Relaxed structures: Immm Na2PtO2(011) on Imma Zn2SnO4(101) [spinel (111)]

4 cells of Na2PtO2(011) on 2 of Zn2SnO4(101), with [100] along [1-1-1]; the film is strained by +3.5% and −2.7% in the plane and −0.3% along its normal. The learned potential PET-MAD placed the film on the substrate, for up to three pairs of terminations. DFT then relaxed up to 6 Å on each side of the interface, with the rest of the substrate held and the rest of the film rigid, and the same atoms of each slab alone.

The interface (40 Na, 120 O, 20 Pt, 20 Sn and 40 Zn atoms), relaxed in r2SCAN+rVV10:
240
Lattice="-2.939 5.3651 0 -9.2958 -5.3651 0 0 0 57.6" pbc="T T F"
Zn -8.636 -0.339 6.887
Zn -8.955 -3.844 7.722
Zn -5.716 1.658 7.699
O -8.888 -1.935 7.804
O -10.181 0.592 7.779
O -7.394 0.719 7.769
O -4.175 0.649 7.908
O -1.223 0.619 7.945
O -5.74 3.475 7.891
O -5.854 -1.99 8.04
O -2.545 3.327 7.979
Zn -4.16 4.213 8.866
Sn -4.255 -1.083 8.98
Sn -2.668 1.545 8.984
Sn -10.418 -1.152 9.077
Sn -8.783 1.63 9.059
Zn -7.268 -1.124 9.226
O -8.858 -0.188 10.116
O -10.462 -2.86 10.226
O -7.276 -2.903 10.243
O -11.836 -0.321 10.236
O -2.789 -0.178 10.187
O -7.302 2.487 10.213
O -4.04 2.52 10.199
O -5.735 -0.325 10.255
Zn -5.608 1.558 10.833
Zn -8.883 -3.858 10.864
Zn -5.777 -1.985 11.517
Zn -2.704 3.379 11.479
Zn -8.966 -0.125 12.206
Zn -2.848 -0.125 12.206
O -8.915 -3.779 12.825
O -10.571 -1.108 12.814
O -7.317 -1.101 12.819
O -4.454 -1.108 12.814
O -5.736 1.586 12.825
O -8.874 1.756 12.814
O -2.757 1.756 12.814
O -4.139 4.264 12.819
Zn -10.49 -2.845 13.973
Sn -7.432 -2.845 13.973
Sn -11.96 -0.163 13.973
Sn -5.843 -0.163 13.973
Zn -7.312 2.52 13.973
Sn -4.253 2.52 13.973
O -8.928 -2.082 15.132
O -5.949 -1.912 15.121
O -10.485 0.775 15.127
O -7.231 0.782 15.132
O -4.368 0.775 15.127
O -1.114 0.782 15.132
O -5.75 3.283 15.132
O -2.77 3.453 15.121
Zn -8.837 -0.201 15.74
Zn -2.72 -0.201 15.74
Zn -9.027 -3.712 16.434
Zn -5.848 1.653 16.434
Zn -6.038 -1.859 17.129
Zn -2.86 3.506 17.129
O -10.508 -2.835 17.742
O -7.644 -2.842 17.737
O -8.927 -0.148 17.748
O -2.809 -0.148 17.748
O -12.065 0.022 17.737
O -5.947 0.022 17.737
O -7.329 2.53 17.742
O -4.466 2.523 17.737
Sn -9.033 -1.897 18.896
Zn -10.502 0.786 18.896
Sn -7.444 0.786 18.896
Zn -4.385 0.786 18.896
Sn -1.326 0.786 18.896
Sn -5.854 3.468 18.896
O -9.139 -3.646 20.044
O -5.96 1.719 20.044
O -10.421 -0.952 20.055
O -7.558 -0.959 20.05
O -4.304 -0.952 20.055
O -8.94 1.549 20.055
O -2.822 1.549 20.055
O -4.379 4.406 20.05
Zn -5.91 -1.935 20.663
Zn -2.731 3.43 20.663
Zn -9.039 -0.081 21.358
Zn -2.921 -0.081 21.358
Zn -9.229 -3.593 22.052
Zn -6.05 1.772 22.052
O -5.999 -1.882 22.671
O -9.137 -1.712 22.661
O -3.02 -1.712 22.661
O -10.52 0.796 22.665
O -7.656 0.789 22.661
O -4.402 0.796 22.665
O -1.538 0.789 22.661
O -2.821 3.483 22.671
Sn -10.634 -0.949 23.819
Zn -7.575 -0.949 23.819
Sn -4.516 -0.949 23.819
Sn -9.044 1.734 23.819
Sn -2.927 1.734 23.819
Zn -4.397 4.417 23.819
O -10.748 -2.693 24.974
O -7.494 -2.686 24.978
O -12.13 -0.185 24.978
O -6.013 -0.185 24.978
O -9.151 -0.015 24.967
O -3.033 -0.015 24.967
O -7.57 2.672 24.974
O -4.316 2.679 24.978
Zn -5.933 1.69 25.504
Zn -9.092 -3.668 25.636
Zn -6.148 -1.827 26.308
Zn -2.851 3.579 26.257
Zn -3.126 0.033 26.943
Zn -9.245 0.03 27.005
O -6.073 1.724 27.527
O -2.989 1.913 27.503
O -4.387 4.464 27.511
O -9.174 -3.611 27.647
O -6.231 -3.451 27.627
O -10.859 -0.957 27.619
O -7.595 -0.95 27.625
O -4.715 -0.932 27.585
Sn -4.556 2.681 28.478
Sn -6.12 0.004 28.743
Zn -7.594 2.665 28.73
Zn -10.746 -2.707 28.798
Sn -0.004 0.004 28.78
Sn -7.697 -2.689 28.871
O -4.594 1.013 29.831
O -5.929 3.446 29.842
O -7.795 -4.497 29.915
O -9.225 -1.879 29.919
O -6.14 -1.719 29.896
O -1.414 0.901 29.911
O -3.122 3.533 29.872
O -7.444 0.957 29.967
Zn -9.036 -0.024 30.426
Zn -3.003 -0.032 30.435
Zn -4.508 2.715 31.114
Na -9.387 -3.6 31.581
Na -4.649 -2.663 31.604
Na -6.05 0.034 31.755
Na -11.211 -1.165 31.896
O -3.694 -0.364 32.377
O -5.347 2.216 32.778
O -9.216 -1.749 32.903
O -10.66 0.907 32.865
Pt -8.807 0.199 33.199
Pt -3.442 1.505 33.199
Pt -4.932 4.209 33.215
Pt -7.379 -2.507 33.34
O -6.974 -0.542 33.743
O -1.627 0.771 33.652
O -8.435 2.153 33.694
O -3.185 3.408 33.882
Na -4.903 -1.151 34.448
Na -10.335 -2.553 34.593
Na -11.81 0.175 34.583
Na -6.451 1.505 34.573
Na -7.692 -0.965 35.923
Na -9.175 1.753 35.911
Na -2.315 0.392 35.965
Na -3.799 3.07 36.021
O -5.578 -1.512 36.703
O -7.068 1.161 36.74
O -1.69 2.496 36.74
O -3.16 5.184 36.736
Pt -9.162 -3.607 37.284
Pt -10.631 -0.925 37.284
Pt -5.248 0.417 37.284
Pt -6.718 3.099 37.284
O -8.823 -1.683 37.858
O -3.44 -0.341 37.858
O -10.292 1 37.858
O -4.91 2.341 37.858
Na -6.709 -2.231 38.606
Na -8.178 0.452 38.606
Na -2.796 1.793 38.606
Na -4.265 4.476 38.606
Na -9.47 -1.98 40.038
Na -4.088 -0.639 40.038
Na -10.94 0.702 40.038
Na -5.557 2.044 40.038
O -7.359 -2.532 40.782
O -8.829 0.151 40.782
O -3.446 1.492 40.782
O -4.916 4.175 40.782
Pt -7.021 -0.606 41.356
Pt -1.638 0.735 41.356
Pt -8.491 2.076 41.356
Pt -3.108 3.418 41.356
O -10.595 -2.705 41.93
O -5.213 -1.364 41.93
O -12.065 -0.023 41.93
O -6.682 1.318 41.93
Na -8.481 -3.254 42.677
Na -9.951 -0.571 42.677
Na -4.568 0.77 42.677
Na -6.038 3.453 42.677
Na -5.86 -1.662 44.109
Na -7.33 1.021 44.109
Na -1.947 2.362 44.109
Na -3.417 5.045 44.109
O -9.132 -3.555 44.853
O -10.601 -0.872 44.853
O -5.219 0.469 44.853
O -6.688 3.152 44.853
Pt -8.793 -1.629 45.427
Pt -3.411 -0.288 45.427
Pt -10.263 1.053 45.427
Pt -4.88 2.395 45.427
O -6.985 -2.387 46.001
O -8.454 0.295 46.001
O -3.072 1.637 46.001
O -4.541 4.319 46.001
Na -6.325 -0.258 46.754
Na -0.942 1.083 46.754
Na -7.794 2.424 46.754
Na -2.412 3.765 46.754
Na -7.613 -2.7 48.149
Na -9.083 -0.018 48.149
Na -3.7 1.324 48.149
Na -5.17 4.006 48.149
O -6.964 -0.574 48.939
O -1.581 0.767 48.939
O -8.434 2.108 48.939
O -3.051 3.449 48.939
Pt -10.526 -2.659 49.497
Pt -5.144 -1.318 49.497
Pt -11.996 0.023 49.497
Pt -6.613 1.365 49.497
O -8.716 -3.409 50.067
O -10.186 -0.726 50.067
O -4.803 0.615 50.067
O -6.272 3.298 50.067
Na -8.134 -1.33 50.715
Na -2.751 0.012 50.715
Na -9.604 1.353 50.715
Na -4.221 2.694 50.715

The strained slab of Immm Na2PtO2(011) alone (40 Na, 40 O and 20 Pt atoms), relaxed in r2SCAN+rVV10:
100
Lattice="-2.939 5.3651 0 -9.2958 -5.3651 0 0 0 32" pbc="T T F"
Na -9.77 -3.864 6.657
Na -4.387 -2.523 6.657
Na -11.239 -1.181 6.657
Na -5.856 0.16 6.657
O -9.196 -1.793 7.293
O -3.813 -0.452 7.293
O -10.665 0.889 7.293
O -5.282 2.23 7.294
Pt -7.377 -2.538 7.844
Pt -8.847 0.145 7.844
Pt -3.463 1.486 7.844
Pt -4.933 4.168 7.844
O -7.029 -0.6 8.413
O -1.645 0.741 8.413
O -8.498 2.082 8.413
O -3.115 3.423 8.414
Na -10.302 -2.506 9.22
Na -4.919 -1.163 9.22
Na -11.771 0.177 9.22
Na -6.389 1.519 9.22
Na -7.681 -0.95 10.591
Na -2.298 0.391 10.591
Na -9.15 1.733 10.591
Na -3.767 3.074 10.591
O -5.565 -1.514 11.374
O -7.034 1.169 11.374
O -1.651 2.51 11.374
O -3.121 5.193 11.374
Pt -9.127 -3.598 11.922
Pt -10.597 -0.916 11.922
Pt -5.214 0.426 11.922
Pt -6.683 3.108 11.922
O -8.788 -1.674 12.496
O -3.405 -0.332 12.496
O -10.258 1.009 12.496
O -4.875 2.35 12.496
Na -6.674 -2.222 13.244
Na -8.144 0.461 13.244
Na -2.761 1.802 13.244
Na -4.231 4.485 13.244
Na -9.436 -1.971 14.676
Na -4.053 -0.63 14.676
Na -10.905 0.711 14.676
Na -5.523 2.053 14.676
O -7.325 -2.523 15.42
O -8.794 0.16 15.42
O -3.411 1.501 15.42
O -4.881 4.183 15.42
Pt -6.986 -0.597 15.994
Pt -1.604 0.744 15.994
Pt -8.456 2.085 15.994
Pt -3.073 3.426 15.994
O -10.561 -2.697 16.568
O -5.178 -1.355 16.568
O -12.03 -0.014 16.568
O -6.647 1.327 16.568
Na -8.447 -3.245 17.315
Na -9.916 -0.562 17.315
Na -4.534 0.779 17.315
Na -6.003 3.462 17.315
Na -5.826 -1.653 18.747
Na -7.295 1.03 18.747
Na -1.913 2.371 18.747
Na -3.382 5.053 18.747
O -9.097 -3.546 19.491
O -10.567 -0.863 19.491
O -5.184 0.478 19.491
O -6.654 3.16 19.491
Pt -8.759 -1.62 20.065
Pt -3.376 -0.279 20.065
Pt -10.228 1.062 20.065
Pt -4.846 2.404 20.065
O -6.95 -2.378 20.639
O -8.42 0.304 20.639
O -3.037 1.645 20.639
O -4.507 4.328 20.639
Na -6.29 -0.25 21.392
Na -0.907 1.092 21.392
Na -7.76 2.433 21.392
Na -2.377 3.774 21.392
Na -7.579 -2.691 22.787
Na -9.048 -0.009 22.787
Na -3.666 1.333 22.787
Na -5.135 4.015 22.787
O -6.929 -0.566 23.577
O -1.547 0.776 23.577
O -8.399 2.117 23.577
O -3.016 3.458 23.577
Pt -10.492 -2.65 24.135
Pt -5.109 -1.309 24.135
Pt -11.961 0.032 24.135
Pt -6.579 1.373 24.135
O -8.682 -3.4 24.705
O -10.151 -0.717 24.705
O -4.768 0.624 24.705
O -6.238 3.307 24.705
Na -8.1 -1.321 25.353
Na -2.717 0.021 25.353
Na -9.569 1.362 25.353
Na -4.186 2.703 25.353
